Relaxed crystal structures

ScNb7 (Im-3m), relaxed in r2SCAN:
{"group": "Im-3m", "cell": {"a": 6.662}, "sites": [["Sc", "2a", 0, 0, 0], ["Nb", "6b", 0, 0.5, 0.5], ["Nb", "8c", 0.25, 0.25, 0.25]]}

ScNb7 (P4/mmm), no spin, relaxed in r2SCAN:
{"group": "P4/mmm", "cell": {"a": 3.347, "c": 13.374}, "sites": [["Sc", "1a", 0, 0, 0], ["Nb", "2h", 0.5, 0.5, 0.1456], ["Nb", "2g", 0, 0, 0.2543], ["Nb", "2h", 0.5, 0.5, 0.3793], ["Nb", "1b", 0, 0, 0.5]]}

ScNb3Ru4 (Im-3m), relaxed in r2SCAN:
{"group": "Im-3m", "cell": {"a": 6.326}, "sites": [["Sc", "2a", 0, 0, 0], ["Nb", "6b", 0, 0.5, 0.5], ["Ru", "8c", 0.25, 0.25, 0.25]]}

ScNb3Ru4 (R-3m), relaxed in r2SCAN:
{"group": "R-3m", "cell": {"a": 4.472, "c": 21.938}, "sites": [["Sc", "3a", 0, 0, 0], ["Nb", "3b", 0, 0, 0.5], ["Nb", "6c", 0, 0, 0.2491], ["Ru", "6c", 0, 0, 0.1259], ["Ru", "6c", 0, 0, 0.3761]]}

ScNb3Ru4 (P4/mmm), relaxed in r2SCAN:
{"group": "P4/mmm", "cell": {"a": 4.466, "c": 6.335}, "sites": [["Sc", "1a", 0, 0, 0], ["Nb", "1c", 0.5, 0.5, 0], ["Nb", "1b", 0, 0, 0.5], ["Nb", "1d", 0.5, 0.5, 0.5], ["Ru", "4i", 0, 0.5, 0.249]]}

ScNb2Ru3 (P-3m1), relaxed in r2SCAN:
{"group": "P-3m1", "cell": {"a": 4.471, "c": 5.488}, "sites": [["Sc", "1a", 0, 0, 0], ["Nb", "2d", "1/3", "2/3", 0.334], ["Ru", "1b", 0, 0, 0.5], ["Ru", "2d", "1/3", "2/3", 0.831]]}

Nb3Ru5 (Cmmm), relaxed in PBE:
{"group": "Cmmm", "cell": {"a": 8.338, "b": 7.075, "c": 4.185}, "sites": [["Nb", "2a", 0, 0, 0], ["Nb", "4h", 0.2888, 0, 0.5], ["Ru", "2b", 0.5, 0, 0], ["Ru", "4e", 0.25, 0.25, 0], ["Ru", "4j", 0, 0.218, 0.5]]}

Nb7Ru (Im-3m), relaxed in PBE:
{"group": "Im-3m", "cell": {"a": 6.534}, "sites": [["Ru", "2a", 0, 0, 0], ["Nb", "6b", 0, 0.5, 0.5], ["Nb", "8c", 0.25, 0.25, 0.25]]}

NbRu2 (Immm), relaxed in PBE:
{"group": "Immm", "cell": {"a": 2.806, "b": 8.539, "c": 3.827}, "sites": [["Nb", "2a", 0, 0, 0], ["Ru", "4g", 0, 0.3241, 0]]}
